Relaxed structures from a DFT study of Ni on Ga's site at the threading screw (c-type) dislocation in GaN (P63mc)

They can include metastable forms and reference structures, such as a clean host or a free molecule. Learned potentials proposed many of the starting structures, and made any amorphous part.

The defect in the dipole's cell (Ga335N336Ni, charge +1), relaxed in r2SCAN:
672
Lattice="17.5781 -19.2567 2.5678 20.6375 19.2567 -2.5087 0 0 10.3674" pbc="T T T"
N 15.372 13.299 -1.372
N 16.964 10.534 -1.332
N 23.31 10.564 -1.31
N 24.889 13.333 -1.298
N 20.136 10.552 -1.243
N 18.536 13.315 -1.181
N 21.713 13.327 -1.162
N 23.281 16.097 -0.994
Ga 13.753 8.688 -0.909
Ga 26.521 8.734 -0.902
N 20.1 16.087 -0.944
Ga 15.345 11.445 -0.787
Ga 15.351 5.943 -0.657
Ga 24.93 5.986 -0.694
Ga 16.944 8.698 -0.68
Ga 23.331 8.728 -0.676
Ga 24.922 11.48 -0.741
Ga 20.138 8.715 -0.6
Ga 18.534 11.458 -0.614
Ga 21.728 11.471 -0.6
Ga 16.928 14.206 -0.558
Ga 18.55 5.959 -0.512
Ga 21.743 5.973 -0.52
Ga 20.12 14.214 -0.457
Ga 23.315 14.225 -0.513
Ga 23.353 3.232 -0.356
N 4.242 3.238 -0.252
Ga 16.966 3.208 -0.33
Ga 20.162 3.219 -0.283
Ga 18.505 16.957 -0.234
Ga 21.694 16.966 -0.226
Ga 12.203 0.46 0.016
Ga 15.398 0.465 -0.011
Ga 18.593 0.468 0.001
Ga 21.79 0.478 0.008
Ga 24.988 0.5 -0.019
N 32.796 3.214 -0.005
N 7.493 3.226 0.058
N 9.264 0.386 0.231
Ga 2.626 2.287 0.229
Ga 23.405 -2.268 0.397
Ga 5.824 2.284 0.351
Ga 34.446 2.264 0.382
N 28.266 -3.213 0.534
Ga 13.83 -2.282 0.477
N 9.053 5.944 0.505
N 31.226 5.971 0.458
N 29.574 3.224 0.617
Ga 26.603 -2.27 0.677
Ga 31.241 2.28 0.66
N 10.621 8.697 0.704
N 29.655 8.737 0.721
N 29.793 -5.969 0.837
Ga 24.985 -5.023 0.803
N 8.946 -3.141 0.769
N 10.742 3.209 0.807
Ga 32.868 5.03 0.839
N 7.426 -5.92 0.91
Ga 12.244 -5.018 0.901
Ga 10.634 -2.241 0.931
Ga 9.051 2.382 0.87
Ga 7.393 5.026 0.873
N 28.063 5.974 0.905
N 12.225 5.939 0.974
N 13.795 8.692 1.047
Ga 10.65 -7.763 1.131
Ga 26.565 -7.798 1.096
N 26.484 8.737 1.053
Ga 28.148 -5.037 1.228
N 31.369 -3.176 1.188
Ga 8.986 7.771 1.155
N 15.387 11.442 1.167
N 24.895 11.5 1.215
N 5.806 -3.16 1.309
N 26.499 3.181 1.312
Ga 29.706 5.039 1.293
N 15.378 5.916 1.3
N 24.908 5.957 1.261
N 16.966 8.687 1.275
N 23.314 8.723 1.278
N 18.549 11.466 1.34
Ga 9.061 -4.979 1.354
N 13.808 3.133 1.436
Ga 10.585 5.018 1.392
N 18.56 5.931 1.444
N 21.738 5.945 1.434
N 20.14 8.707 1.354
N 21.721 11.483 1.354
N 16.966 14.226 1.397
N 23.301 14.255 1.441
Ga 7.475 -7.764 1.487
Ga 29.74 -7.809 1.466
N 34.5 -3.168 1.535
Ga 12.165 7.778 1.543
Ga 28.113 7.813 1.527
N 20.128 14.239 1.497
Ga 29.717 -2.287 1.599
N 28.254 0.261 1.623
N 16.983 3.162 1.628
N 23.347 3.177 1.6
Ga 31.324 -5.053 1.715
N 7.159 -0.368 1.658
N 20.168 3.175 1.673
Ga 13.757 10.526 1.661
Ga 26.52 10.572 1.704
N 18.531 16.995 1.721
N 21.701 17.003 1.729
Ga 5.871 -5.027 1.776
N 4.155 -0.388 1.802
Ga 28.12 2.273 1.768
Ga 26.534 5.063 1.791
Ga 15.35 7.776 1.843
Ga 24.931 7.814 1.834
Ga 7.392 -2.25 1.882
N 1.007 -0.407 1.852
N 32.841 -0.384 1.876
N 36.042 -0.41 1.923
N 29.51 -0.326 1.916
N 15.424 0.392 1.945
N 25.005 0.398 1.94
Ga 13.756 5.022 1.868
Ga 16.95 10.524 1.899
Ga 23.331 10.563 1.919
Ga 15.364 13.251 1.861
Ga 24.924 13.323 1.929
N 12.256 0.288 1.972
N 18.605 0.415 1.957
N 21.799 0.419 1.966
Ga 18.547 7.788 1.996
Ga 21.741 7.804 1.993
Ga 20.139 10.546 1.987
Ga 18.538 13.286 2.048
Ga 12.234 2.216 2.051
Ga 16.956 5.037 2.095
Ga 23.345 5.058 2.069
Ga 21.728 13.304 2.067
N 18.6 -16.025 2.248
Ga 4.242 -2.277 2.183
Ga 32.891 -2.304 2.181
N 2.612 2.351 2.185
Ga 20.152 5.048 2.156
Ga 23.314 16.06 2.233
N 15.382 -16.033 2.302
N 17.025 -2.337 2.276
N 20.219 -2.328 2.263
Ga 8.804 0.342 2.307
Ga 15.388 2.285 2.314
Ga 24.946 2.307 2.261
N 34.429 2.339 2.341
N 5.801 2.38 2.3
Ga 20.119 16.043 2.284
N 13.841 -2.361 2.429
N 23.426 -2.328 2.355
Ga 18.573 2.297 2.392
Ga 21.762 2.306 2.387
N 16.996 -13.291 2.498
N 20.208 -13.287 2.508
N 18.618 -5.071 2.484
N 21.817 -5.065 2.541
N 13.786 -13.29 2.644
N 18.607 -10.55 2.603
N 17.012 -7.812 2.626
N 20.215 -7.808 2.618
N 15.422 -5.079 2.58
N 26.651 -2.382 2.645
Ga 2.592 0.462 2.586
Ga 5.712 0.474 2.58
N 31.218 2.402 2.639
N 23.424 -13.293 2.692
N 15.402 -10.552 2.677
N 21.815 -10.549 2.685
Ga 13.852 -0.46 2.749
Ga 17.016 -0.454 2.696
Ga 20.196 -0.447 2.699
Ga 23.382 -0.437 2.731
Ga 34.465 0.442 2.69
Ga 31.339 0.524 2.686
Ga 37.642 0.453 2.666
Ga 17.006 -16.974 2.8
N 13.813 -7.813 2.787
N 23.415 -7.806 2.763
N 25.011 -5.063 2.758
Ga 26.548 -0.478 2.759
N 8.964 2.269 2.826
N 7.422 5.058 2.827
N 32.841 5.074 2.794
N 25.017 -10.556 2.922
N 12.199 -10.534 2.898
N 12.233 -5.089 2.853
N 10.679 -2.421 2.891
Ga 18.621 -3.202 2.977
Ga 21.805 -3.194 3.02
Ga 4.199 3.211 2.974
Ga 15.413 -14.226 3.119
Ga 18.603 -14.222 3.056
Ga 21.791 -14.223 3.146
N 10.608 -7.767 3.088
N 26.603 -7.806 3.052
Ga 15.448 -3.209 3.063
Ga 10.719 -0.534 3.102
N 9.032 7.763 3.114
Ga 17.014 -11.471 3.232
Ga 20.2 -11.469 3.239
Ga 17.029 -5.96 3.201
Ga 20.209 -5.954 3.185
N 28.203 -5.072 3.186
Ga 24.992 -3.191 3.217
Ga 32.87 3.199 3.216
Ga 15.43 -8.718 3.335
Ga 18.613 -8.714 3.255
Ga 21.795 -8.713 3.327
Ga 23.387 -5.953 3.323
N 9.008 -4.988 3.315
Ga 7.377 3.176 3.27
N 29.631 5.031 3.252
Ga 13.826 -11.465 3.378
Ga 23.383 -11.474 3.405
N 29.786 -7.807 3.422
N 7.43 -7.75 3.444
Ga 13.854 -5.971 3.377
Ga 12.303 -3.238 3.358
N 10.629 4.968 3.354
Ga 24.973 -8.721 3.548
N 29.915 -2.485 3.531
N 12.206 7.75 3.501
N 28.068 7.798 3.484
Ga 12.238 -8.699 3.56
Ga 26.552 -5.967 3.631
N 13.787 10.529 3.616
Ga 10.649 -11.457 3.667
Ga 10.654 -5.928 3.717
N 31.406 -5.085 3.667
N 5.839 -4.977 3.735
N 27.968 2.208 3.727
N 26.47 5.034 3.746
Ga 8.98 5.919 3.729
Ga 31.287 5.951 3.683
N 26.485 10.568 3.66
Ga 28.174 -3.252 3.764
N 7.424 -2.17 3.841
Ga 29.63 3.205 3.834
N 13.8 4.984 3.826
N 15.378 7.763 3.799
N 24.898 7.801 3.788
N 15.361 13.311 3.815
Ga 9.062 -8.687 3.889
Ga 28.149 -8.726 3.884
N 18.554 7.78 3.949
N 21.726 7.794 3.947
Ga 10.572 8.691 3.932
Ga 29.701 8.727 3.948
N 16.959 10.539 3.853
N 20.133 10.555 3.941
N 23.309 10.564 3.874
N 24.888 13.333 3.885
Ga 9.077 -3.161 3.973
N 12.246 2.175 3.996
Ga 10.568 3.134 3.999
N 16.973 5.01 4.05
N 23.312 5.035 4.023
N 18.532 13.319 4.003
N 21.711 13.328 4.022
Ga 29.746 -5.985 4.063
Ga 7.475 -5.924 4.137
N 32.964 -2.274 4.132
N 4.246 -2.231 4.139
N 20.146 5.026 4.11
Ga 28.107 5.979 4.137
Ga 29.754 -0.732 4.212
N 24.878 2.27 4.211
Ga 12.157 5.926 4.201
N 20.098 16.088 4.24
N 23.28 16.097 4.19
N 15.391 2.245 4.268
N 18.569 2.263 4.347
N 21.738 2.272 4.341
Ga 13.75 8.693 4.275
Ga 26.52 8.734 4.282
Ga 31.377 -3.315 4.449
Ga 15.34 11.453 4.398
Ga 24.921 11.481 4.443
Ga 5.891 -3.172 4.533
N 2.634 0.501 4.539
N 5.843 0.534 4.513
Ga 26.507 3.245 4.521
Ga 15.348 5.946 4.526
Ga 24.925 5.987 4.49
Ga 16.941 8.702 4.504
Ga 23.329 8.729 4.508
N 34.478 0.48 4.644
N 37.658 0.491 4.62
Ga 20.136 8.718 4.584
Ga 18.531 11.461 4.57
Ga 21.727 11.472 4.584
Ga 16.923 14.211 4.627
N 13.783 -0.508 4.705
N 16.988 -0.49 4.652
N 20.172 -0.483 4.654
N 23.33 -0.479 4.686
N 26.406 -0.483 4.709
N 31.294 0.392 4.652
Ga 13.748 3.196 4.658
Ga 18.545 5.962 4.672
Ga 21.737 5.978 4.663
Ga 20.118 14.215 4.728
Ga 23.314 14.225 4.671
N 16.994 -16.918 4.756
Ga 34.516 -3.234 4.762
Ga 23.331 3.243 4.827
N 18.607 -3.226 4.932
Ga 7.504 -0.402 4.897
Ga 28.004 0.513 4.884
N 4.245 3.239 4.931
Ga 16.96 3.21 4.854
Ga 20.151 3.224 4.901
N 18.599 -14.176 5.011
N 15.398 -3.231 5.019
N 21.811 -3.224 4.976
Ga 4.251 -0.448 5.035
Ga 18.502 16.959 4.952
Ga 21.693 16.966 4.959
N 15.398 -14.182 5.074
N 21.798 -14.168 5.099
N 20.217 -5.964 5.139
Ga 1.048 -0.46 5.081
Ga 32.893 -0.511 5.092
N 10.466 -0.405 5.084
N 17.004 -11.443 5.186
N 20.207 -11.439 5.192
N 18.611 -8.704 5.208
N 17.009 -5.966 5.155
N 25.018 -3.22 5.175
Ga 36.077 -0.475 5.151
Ga 12.201 0.46 5.2
Ga 15.392 0.466 5.173
Ga 18.577 0.469 5.186
Ga 21.747 0.483 5.196
Ga 24.887 0.518 5.178
N 7.494 3.227 5.242
N 32.808 3.213 5.175
N 13.801 -11.443 5.333
N 15.405 -8.704 5.29
N 21.816 -8.706 5.281
N 13.798 -5.96 5.334
N 23.422 -5.965 5.28
N 12.169 -3.203 5.322
N 23.411 -11.451 5.359
N 9.264 0.386 5.415
Ga 2.629 2.288 5.413
Ga 15.41 -16.059 5.527
Ga 18.596 -16.051 5.476
N 12.198 -8.699 5.517
N 25.016 -8.721 5.505
Ga 17.012 -2.284 5.505
Ga 20.198 -2.279 5.491
Ga 5.826 2.285 5.535
N 10.605 -11.461 5.624
N 26.617 -5.96 5.589
Ga 23.378 -2.265 5.578
Ga 34.458 2.263 5.564
N 31.231 5.969 5.641
Ga 17.009 -13.302 5.726
Ga 20.192 -13.297 5.737
N 10.59 -5.93 5.677
Ga 18.613 -5.035 5.714
N 28.231 -3.162 5.723
Ga 13.828 -2.282 5.661
N 9.054 5.946 5.688
Ga 18.607 -10.545 5.833
N 9.018 -8.694 5.845
N 28.196 -8.731 5.841
Ga 20.205 -7.789 5.848
Ga 15.428 -5.036 5.81
Ga 21.798 -5.031 5.77
Ga 26.542 -2.23 5.836
Ga 31.257 2.271 5.825
N 29.577 3.213 5.784
Ga 13.829 -13.299 5.87
Ga 23.376 -13.306 5.918
Ga 15.423 -10.545 5.906
Ga 21.792 -10.546 5.915
Ga 17.019 -7.791 5.857
N 10.621 8.702 5.888
N 29.655 8.735 5.904
Ga 13.833 -7.788 6.018
Ga 23.389 -7.791 5.993
N 29.781 -5.953 6.019
Ga 24.974 -5.023 5.989
N 8.945 -3.142 5.952
N 10.742 3.21 5.991
Ga 32.873 5.029 6.022
Ga 24.978 -10.56 6.15
Ga 12.237 -10.54 6.125
N 7.426 -5.921 6.093
Ga 12.243 -5.019 6.085
Ga 10.633 -2.242 6.115
Ga 9.052 2.382 6.054
Ga 7.394 5.027 6.057
N 28.066 5.971 6.091
N 12.225 5.941 6.158
N 13.793 8.697 6.23
N 26.485 8.736 6.237
Ga 10.649 -7.764 6.314
Ga 26.564 -7.793 6.28
Ga 8.986 7.772 6.339
Ga 28.14 -5.01 6.4
N 31.329 -3.144 6.393
N 24.906 5.96 6.444
N 15.38 11.455 6.351
N 24.895 11.5 6.399
Ga 9.06 -4.98 6.538
N 5.806 -3.16 6.493
N 26.496 3.185 6.476
Ga 29.714 5.037 6.467
N 15.377 5.919 6.483
N 16.963 8.692 6.458
N 20.139 8.709 6.538
N 23.313 8.724 6.462
N 18.546 11.471 6.524
N 21.719 11.484 6.538
Ga 29.734 -7.798 6.648
N 13.807 3.134 6.62
Ga 10.585 5.019 6.576
N 18.558 5.933 6.627
N 21.737 5.947 6.618
N 16.957 14.237 6.581
N 23.299 14.256 6.625
Ga 7.474 -7.765 6.67
N 34.493 -3.163 6.72
Ga 12.165 7.781 6.727
Ga 28.115 7.812 6.711
N 20.124 14.242 6.681
Ga 29.686 -2.197 6.8
N 7.159 -0.368 6.842
N 16.983 3.163 6.812
N 23.346 3.181 6.785
Ga 13.754 10.532 6.844
Ga 31.308 -5.037 6.899
N 28.208 0.399 6.862
N 20.167 3.176 6.857
Ga 26.52 10.572 6.888
N 18.52 16.999 6.905
N 21.695 17.004 6.913
Ga 5.871 -5.027 6.96
N 1.009 -0.407 7.037
N 4.155 -0.388 6.986
Ga 28.14 2.343 6.969
Ga 26.531 5.064 6.969
Ga 15.349 7.779 7.027
Ga 24.931 7.816 7.018
Ga 15.351 13.268 7.042
Ga 7.391 -2.25 7.066
N 32.85 -0.369 7.065
N 36.046 -0.409 7.111
N 15.423 0.393 7.129
N 18.604 0.416 7.143
N 25.007 0.414 7.15
Ga 13.756 5.023 7.052
Ga 16.945 10.531 7.082
Ga 23.33 10.564 7.103
Ga 24.922 13.323 7.113
N 12.256 0.288 7.156
N 21.796 0.422 7.155
Ga 12.235 2.217 7.236
Ga 18.546 7.791 7.18
Ga 21.739 7.806 7.178
Ga 20.136 10.549 7.171
Ga 18.531 13.292 7.231
N 29.453 -0.25 7.299
Ga 16.956 5.039 7.279
Ga 20.151 5.05 7.34
Ga 23.344 5.061 7.254
Ga 21.725 13.306 7.251
N 18.604 -16.024 7.431
Ga 4.241 -2.278 7.367
N 20.217 -2.326 7.447
Ga 32.883 -2.29 7.362
Ga 24.953 2.321 7.446
N 2.614 2.351 7.369
Ga 23.311 16.061 7.417
N 15.39 -16.03 7.484
N 17.023 -2.337 7.46
N 23.417 -2.32 7.536
Ga 8.804 0.342 7.49
Ga 15.389 2.286 7.498
N 34.44 2.343 7.524
N 5.802 2.38 7.484
Ga 20.111 16.046 7.467
N 13.84 -2.361 7.613
Ga 18.574 2.298 7.577
Ga 21.763 2.308 7.572
N 16.998 -13.29 7.681
N 20.21 -13.285 7.692
N 18.618 -5.07 7.668
N 21.817 -5.061 7.725
N 13.788 -13.29 7.827
N 18.608 -10.549 7.787
N 17.012 -7.812 7.81
N 20.215 -7.807 7.802
N 15.422 -5.079 7.763
N 26.636 -2.293 7.821
Ga 2.593 0.462 7.77
Ga 5.712 0.474 7.764
N 31.242 2.424 7.808
N 23.425 -13.292 7.876
N 15.402 -10.552 7.86
N 21.816 -10.547 7.87
N 23.417 -7.799 7.948
N 25.015 -5.04 7.945
Ga 13.852 -0.459 7.933
Ga 17.016 -0.453 7.881
Ga 20.198 -0.445 7.885
Ga 23.394 -0.43 7.913
Ga 34.467 0.446 7.878
Ga 31.348 0.55 7.874
Ga 37.643 0.454 7.851
Ga 17.011 -16.974 7.983
N 13.813 -7.814 7.971
N 12.232 -5.089 8.037
Ga 26.637 -0.369 7.952
N 8.965 2.269 8.01
N 7.422 5.058 8.011
N 32.849 5.083 7.977
N 25.018 -10.553 8.106
N 12.199 -10.535 8.082
N 10.679 -2.421 8.075
Ga 18.605 -14.221 8.24
N 26.603 -7.798 8.236
Ga 15.447 -3.209 8.247
Ga 18.62 -3.201 8.161
Ga 21.806 -3.189 8.204
Ga 4.2 3.211 8.157
Ga 15.416 -14.225 8.302
Ga 21.792 -14.222 8.33
N 10.608 -7.768 8.271
Ga 10.719 -0.534 8.286
N 9.032 7.762 8.297
Ga 17.015 -11.47 8.416
Ga 20.201 -11.467 8.422
Ga 18.614 -8.713 8.438
Ga 17.029 -5.96 8.384
Ga 20.21 -5.952 8.368
N 28.196 -5.052 8.358
Ga 24.998 -3.158 8.39
Ga 32.885 3.21 8.399
N 29.646 5.046 8.428
Ga 15.43 -8.717 8.519
Ga 21.798 -8.709 8.51
Ga 23.391 -5.943 8.505
N 9.007 -4.988 8.499
Ga 12.303 -3.238 8.542
Ga 7.377 3.176 8.454
N 10.63 4.968 8.538
Ga 13.827 -11.465 8.561
Ga 23.384 -11.472 8.589
N 7.43 -7.75 8.628
N 29.782 -7.795 8.605
Ga 13.854 -5.971 8.561
Ga 12.239 -8.699 8.744
Ga 24.974 -8.717 8.732
N 12.207 7.747 8.685
N 28.07 7.801 8.667
Ga 10.651 -11.457 8.85
Ga 26.552 -5.958 8.812
N 31.386 -5.052 8.848
N 29.854 -2.381 8.777
N 13.792 10.522 8.799
N 26.485 10.569 8.843
Ga 10.654 -5.928 8.901
N 5.838 -4.977 8.919
Ga 28.15 -3.24 8.937
N 28.017 2.266 8.901
N 26.476 5.038 8.926
Ga 8.98 5.918 8.912
Ga 31.296 5.961 8.867
N 7.423 -2.17 9.025
Ga 29.67 3.227 9.022
N 13.802 4.982 9.01
N 15.381 7.759 8.982
N 24.899 7.801 8.972
Ga 9.062 -8.687 9.072
Ga 28.149 -8.721 9.068
N 18.557 7.777 9.133
N 21.729 7.791 9.131
Ga 10.573 8.688 9.115
Ga 29.703 8.729 9.131
Ga 29.738 -5.974 9.248
Ga 9.076 -3.162 9.157
N 12.249 2.175 9.18
Ga 10.57 3.133 9.183
N 16.976 5.008 9.234
N 23.32 5.029 9.208
Ga 7.474 -5.924 9.32
N 32.944 -2.252 9.31
N 4.243 -2.231 9.323
Ga 29.608 -0.577 9.327
N 20.151 5.021 9.294
Ga 28.113 5.981 9.317
N 24.917 2.267 9.402
Ga 12.158 5.924 9.385
N 15.395 2.245 9.452
N 18.577 2.262 9.531
N 21.756 2.268 9.526
Ga 31.348 -3.276 9.622
Ga 5.889 -3.172 9.717
N 2.628 0.5 9.724
N 5.84 0.534 9.697
Ga 26.541 3.255 9.715
N 16.999 -0.489 9.836
N 20.201 -0.48 9.841
N 31.191 0.426 9.85
N 34.432 0.481 9.833
N 37.641 0.49 9.806
Ga 13.751 3.195 9.842
N 16.999 -16.917 9.94
Ga 34.498 -3.221 9.945
N 13.787 -0.507 9.889
N 23.405 -0.478 9.87
N 26.645 -0.481 9.952
N 18.615 -3.223 10.117
Ga 7.503 -0.402 10.081
N 18.601 -14.175 10.194
N 15.402 -3.229 10.203
N 21.829 -3.217 10.162
Ga 4.247 -0.448 10.219
Ni 27.956 0.778 10.164
N 15.402 -14.18 10.258
N 21.799 -14.168 10.283
N 17.012 -5.964 10.339
N 20.221 -5.961 10.323
Ga 1.038 -0.459 10.264
Ga 32.826 -0.501 10.278
Ga 36.051 -0.471 10.333
N 10.467 -0.405 10.267
N 17.006 -11.442 10.369
N 20.209 -11.438 10.376
N 18.613 -8.702 10.392
N 25.052 -3.207 10.355
N 23.411 -11.451 10.543
N 13.804 -11.439 10.516
N 15.407 -8.702 10.473
N 21.819 -8.704 10.464
N 13.799 -5.958 10.517
N 23.43 -5.961 10.462
N 12.171 -3.202 10.505
Ga 15.417 -16.057 10.711
Ga 18.599 -16.05 10.66
N 12.2 -8.695 10.7
N 25.017 -8.722 10.688
Ga 17.017 -2.283 10.688
Ga 20.21 -2.278 10.675
N 10.61 -11.453 10.806
N 26.623 -5.967 10.771
Ga 17.012 -13.3 10.91
Ga 20.193 -13.296 10.921
N 10.591 -5.929 10.861
Ga 18.616 -5.033 10.898
Ga 18.608 -10.544 11.017
N 9.019 -8.692 11.029
N 28.199 -8.735 11.025
Ga 17.021 -7.789 11.04
Ga 20.207 -7.787 11.032
Ga 15.43 -5.035 10.994
Ga 21.804 -5.029 10.954
Ga 13.835 -13.294 11.054
Ga 23.376 -13.306 11.102
Ga 15.425 -10.543 11.09
Ga 21.794 -10.545 11.098
Ga 13.835 -7.786 11.201
Ga 23.392 -7.79 11.176
Ga 24.978 -10.562 11.334
Ga 12.24 -10.535 11.309
